Relaxed structures from a DFT study of CH2CHO adsorbed on Mo(110)

They can include metastable forms and reference structures, such as a clean host or a free molecule. Learned potentials proposed many of the starting structures, and made any amorphous part.

A slab (C2H3Mo64O), relaxed in rev-vdW-DF2 with the first 32 atoms held:
70
Lattice="10.9074 0 0 -3.6358 10.2836 0 0 0 22.5" pbc="T T F"
Mo 0 0 6
Mo 2.727 0 6
Mo 5.454 0 6
Mo 8.181 0 6
Mo -0.909 2.571 6
Mo 1.818 2.571 6
Mo 4.545 2.571 6
Mo 7.272 2.571 6
Mo -1.818 5.142 6
Mo 0.909 5.142 6
Mo 3.636 5.142 6
Mo 6.363 5.142 6
Mo -2.727 7.713 6
Mo 0 7.713 6
Mo 2.727 7.713 6
Mo 5.454 7.713 6
Mo 0.909 1.285 8.226
Mo 3.636 1.285 8.226
Mo 6.363 1.285 8.226
Mo 9.089 1.285 8.226
Mo 0 3.856 8.226
Mo 2.727 3.856 8.226
Mo 5.454 3.856 8.226
Mo 8.181 3.856 8.226
Mo -0.909 6.427 8.226
Mo 1.818 6.427 8.226
Mo 4.545 6.427 8.226
Mo 7.272 6.427 8.226
Mo -1.818 8.998 8.226
Mo 0.909 8.998 8.226
Mo 3.636 8.998 8.226
Mo 6.363 8.998 8.226
Mo 5.456 0.001 10.442
Mo 1.838 2.595 10.424
Mo 5.447 7.689 10.448
Mo 2.722 0.003 10.464
Mo 10.901 0 10.483
Mo -0.902 2.575 10.467
Mo 4.553 2.568 10.465
Mo 7.287 2.561 10.466
Mo 0.901 5.144 10.469
Mo 3.637 5.141 10.463
Mo 6.367 5.136 10.465
Mo 9.085 5.143 10.46
Mo -0.017 7.718 10.466
Mo 2.722 7.71 10.467
Mo 8.173 7.714 10.473
Mo 4.556 10.28 10.475
Mo 0.928 1.312 12.598
Mo 3.682 1.286 12.578
Mo 6.382 1.258 12.605
Mo 8.2 3.832 12.596
Mo -0.018 3.886 12.6
Mo 2.717 3.865 12.586
Mo 5.445 3.863 12.597
Mo -0.924 6.434 12.609
Mo 1.825 6.411 12.602
Mo 4.555 6.402 12.602
Mo 7.262 6.439 12.612
Mo 6.352 8.927 12.62
Mo 0.889 9.001 12.604
Mo 3.566 8.975 12.571
Mo 9.046 1.249 12.706
Mo -1.776 9.005 12.679
O 9.677 0.01 14.309
C 1.198 0.125 14.537
C -0.106 0.749 14.637
H -2.476 9.282 14.686
H 1.965 0.562 15.185
H -0.295 1.52 15.392

A slab (C2H3Mo64O), relaxed in rev-vdW-DF2 with the first 32 atoms held:
70
Lattice="10.9074 0 0 -3.6358 10.2836 0 0 0 22.5" pbc="T T F"
Mo 0 0 6
Mo 2.727 0 6
Mo 5.454 0 6
Mo 8.181 0 6
Mo -0.909 2.571 6
Mo 1.818 2.571 6
Mo 4.545 2.571 6
Mo 7.272 2.571 6
Mo -1.818 5.142 6
Mo 0.909 5.142 6
Mo 3.636 5.142 6
Mo 6.363 5.142 6
Mo -2.727 7.713 6
Mo 0 7.713 6
Mo 2.727 7.713 6
Mo 5.454 7.713 6
Mo 0.909 1.285 8.226
Mo 3.636 1.285 8.226
Mo 6.363 1.285 8.226
Mo 9.089 1.285 8.226
Mo 0 3.856 8.226
Mo 2.727 3.856 8.226
Mo 5.454 3.856 8.226
Mo 8.181 3.856 8.226
Mo -0.909 6.427 8.226
Mo 1.818 6.427 8.226
Mo 4.545 6.427 8.226
Mo 7.272 6.427 8.226
Mo -1.818 8.998 8.226
Mo 0.909 8.998 8.226
Mo 3.636 8.998 8.226
Mo 6.363 8.998 8.226
Mo 6.357 5.142 10.434
Mo -2.725 7.713 10.445
Mo 5.454 7.706 10.442
Mo 4.525 10.263 10.43
Mo 0.004 0.002 10.451
Mo 2.725 0.011 10.461
Mo 5.447 0.003 10.466
Mo -0.9 2.578 10.496
Mo 1.816 2.574 10.474
Mo 4.551 2.566 10.472
Mo 7.279 2.556 10.494
Mo -1.813 5.139 10.472
Mo 0.921 5.139 10.467
Mo 3.635 5.138 10.461
Mo 0.002 7.716 10.47
Mo 2.723 7.707 10.472
Mo 9.125 1.142 12.643
Mo 0.948 1.248 12.633
Mo 3.664 1.293 12.613
Mo 2.686 3.86 12.61
Mo 5.476 3.869 12.595
Mo 8.133 3.988 12.618
Mo 1.814 6.41 12.608
Mo 4.551 6.407 12.591
Mo 7.276 6.444 12.593
Mo -0.885 6.479 12.576
Mo -1.818 9.017 12.597
Mo 0.923 9.022 12.604
Mo 3.623 8.963 12.565
Mo 6.374 8.988 12.587
Mo 6.403 1.353 12.687
Mo 0.01 3.803 12.678
O 9.383 3.485 14.246
C 8.024 1.48 14.616
C 9.318 2.154 14.646
H 7.149 2.166 14.756
H 7.982 0.597 15.262
H 10.065 1.878 15.397

A slab (C2H3Mo64O), relaxed in rev-vdW-DF2 with the first 32 atoms held:
70
Lattice="10.9074 0 0 -3.6358 10.2836 0 0 0 22.5" pbc="T T F"
Mo 0 0 6
Mo 2.727 0 6
Mo 5.454 0 6
Mo 8.181 0 6
Mo -0.909 2.571 6
Mo 1.818 2.571 6
Mo 4.545 2.571 6
Mo 7.272 2.571 6
Mo -1.818 5.142 6
Mo 0.909 5.142 6
Mo 3.636 5.142 6
Mo 6.363 5.142 6
Mo -2.727 7.713 6
Mo 0 7.713 6
Mo 2.727 7.713 6
Mo 5.454 7.713 6
Mo 0.909 1.285 8.226
Mo 3.636 1.285 8.226
Mo 6.363 1.285 8.226
Mo 9.089 1.285 8.226
Mo 0 3.856 8.226
Mo 2.727 3.856 8.226
Mo 5.454 3.856 8.226
Mo 8.181 3.856 8.226
Mo -0.909 6.427 8.226
Mo 1.818 6.427 8.226
Mo 4.545 6.427 8.226
Mo 7.272 6.427 8.226
Mo -1.818 8.998 8.226
Mo 0.909 8.998 8.226
Mo 3.636 8.998 8.226
Mo 6.363 8.998 8.226
Mo 0.006 0.003 10.449
Mo 7.287 2.583 10.443
Mo -0.005 7.693 10.442
Mo 8.17 0.001 10.485
Mo -0.907 2.567 10.475
Mo 1.819 2.572 10.454
Mo 4.55 2.567 10.47
Mo -1.818 5.142 10.469
Mo 0.909 5.14 10.467
Mo 3.636 5.141 10.461
Mo 6.358 5.138 10.465
Mo -2.725 7.713 10.461
Mo 2.73 7.708 10.473
Mo 5.447 7.714 10.456
Mo -0.9 10.28 10.466
Mo 1.825 10.27 10.463
Mo 0.917 1.269 12.606
Mo 3.574 1.307 12.614
Mo 9.123 1.296 12.591
Mo 0.002 3.864 12.598
Mo 2.731 3.862 12.603
Mo 5.459 3.86 12.604
Mo 8.175 3.879 12.597
Mo -0.89 6.43 12.601
Mo 1.823 6.43 12.61
Mo 7.281 6.425 12.601
Mo 4.534 6.452 12.614
Mo -1.837 8.998 12.587
Mo 0.926 8.998 12.614
Mo 6.403 8.978 12.6
Mo 6.332 1.313 12.667
Mo 3.743 8.954 12.684
O 7.259 0.123 14.3
C 4.862 0.268 14.354
H 1.116 9.426 14.607
C 6.162 0.794 14.763
H 4.036 0.807 14.876
H 6.319 1.465 15.611

A slab (C2H3Mo64O), relaxed in rev-vdW-DF2 with the first 32 atoms held:
70
Lattice="10.9074 0 0 -3.6358 10.2836 0 0 0 22.5" pbc="T T F"
Mo 0 0 6
Mo 2.727 0 6
Mo 5.454 0 6
Mo 8.181 0 6
Mo -0.909 2.571 6
Mo 1.818 2.571 6
Mo 4.545 2.571 6
Mo 7.272 2.571 6
Mo -1.818 5.142 6
Mo 0.909 5.142 6
Mo 3.636 5.142 6
Mo 6.363 5.142 6
Mo -2.727 7.713 6
Mo 0 7.713 6
Mo 2.727 7.713 6
Mo 5.454 7.713 6
Mo 0.909 1.285 8.226
Mo 3.636 1.285 8.226
Mo 6.363 1.285 8.226
Mo 9.089 1.285 8.226
Mo 0 3.856 8.226
Mo 2.727 3.856 8.226
Mo 5.454 3.856 8.226
Mo 8.181 3.856 8.226
Mo -0.909 6.427 8.226
Mo 1.818 6.427 8.226
Mo 4.545 6.427 8.226
Mo 7.272 6.427 8.226
Mo -1.818 8.998 8.226
Mo 0.909 8.998 8.226
Mo 3.636 8.998 8.226
Mo 6.363 8.998 8.226
Mo 8.201 0.024 10.424
Mo 0.902 5.118 10.448
Mo -2.725 7.713 10.442
Mo 5.461 0.005 10.467
Mo -0.908 2.57 10.463
Mo 1.822 2.565 10.465
Mo 4.541 2.572 10.46
Mo 7.264 2.574 10.469
Mo 3.629 5.143 10.472
Mo 6.346 5.147 10.466
Mo 9.085 5.139 10.467
Mo 0.011 7.709 10.474
Mo 2.72 7.713 10.483
Mo 5.449 7.716 10.464
Mo -3.628 10.281 10.465
Mo -0.894 10.274 10.466
Mo 0.9 1.292 12.598
Mo 3.655 1.261 12.596
Mo 6.345 1.316 12.6
Mo 9.08 1.292 12.586
Mo 0.009 3.83 12.601
Mo 8.188 3.84 12.602
Mo 2.717 3.868 12.612
Mo 5.439 3.863 12.609
Mo -0.979 6.405 12.57
Mo 1.807 6.356 12.62
Mo 7.252 6.43 12.604
Mo -1.8 8.97 12.605
Mo 3.653 9.024 12.599
Mo 6.409 8.999 12.577
Mo 4.586 6.434 12.68
Mo 0.866 8.962 12.708
O 1.493 7.722 14.31
C 3.921 7.837 14.538
C 2.618 8.463 14.636
H 3.878 6.71 14.687
H 4.689 8.272 15.187
H 2.43 9.232 15.392

A slab (C2H3Mo64O), relaxed in rev-vdW-DF2 with the first 32 atoms held:
70
Lattice="10.9074 0 0 -3.6358 10.2836 0 0 0 22.5" pbc="T T F"
Mo 0 0 6
Mo 2.727 0 6
Mo 5.454 0 6
Mo 8.181 0 6
Mo -0.909 2.571 6
Mo 1.818 2.571 6
Mo 4.545 2.571 6
Mo 7.272 2.571 6
Mo -1.818 5.142 6
Mo 0.909 5.142 6
Mo 3.636 5.142 6
Mo 6.363 5.142 6
Mo -2.727 7.713 6
Mo 0 7.713 6
Mo 2.727 7.713 6
Mo 5.454 7.713 6
Mo 0.909 1.285 8.226
Mo 3.636 1.285 8.226
Mo 6.363 1.285 8.226
Mo 9.089 1.285 8.226
Mo 0 3.856 8.226
Mo 2.727 3.856 8.226
Mo 5.454 3.856 8.226
Mo 8.181 3.856 8.226
Mo -0.909 6.427 8.226
Mo 1.818 6.427 8.226
Mo 4.545 6.427 8.226
Mo 7.272 6.427 8.226
Mo -1.818 8.998 8.226
Mo 0.909 8.998 8.226
Mo 3.636 8.998 8.226
Mo 6.363 8.998 8.226
Mo 0.929 5.169 10.427
Mo -2.726 7.711 10.441
Mo 4.519 10.269 10.444
Mo 2.704 0.019 10.482
Mo 5.441 0.003 10.464
Mo 10.905 0.003 10.469
Mo -0.897 2.571 10.481
Mo 1.829 2.582 10.456
Mo 4.55 2.572 10.457
Mo 7.272 2.572 10.47
Mo -1.807 5.133 10.478
Mo 3.649 5.138 10.469
Mo 6.381 5.126 10.471
Mo -0.005 7.722 10.466
Mo 2.729 7.715 10.462
Mo 5.459 7.704 10.467
Mo 9.012 1.205 12.564
Mo 3.611 1.295 12.598
Mo 6.321 1.282 12.613
Mo 5.501 3.833 12.609
Mo 0.066 3.872 12.611
Mo 2.756 3.852 12.589
Mo 1.83 6.429 12.585
Mo 4.533 6.432 12.602
Mo 7.302 6.396 12.606
Mo -0.918 6.494 12.573
Mo 6.39 8.926 12.571
Mo -1.844 9.007 12.597
Mo 0.924 8.988 12.61
Mo 3.604 8.985 12.592
Mo 8.195 3.857 12.705
Mo 0.819 1.304 12.764
O -1.163 3.697 14.298
C 10.295 1.332 14.553
H 9.175 1.177 14.673
C -0.237 2.73 14.65
H -0.118 0.641 15.248
H 0.465 3.07 15.421
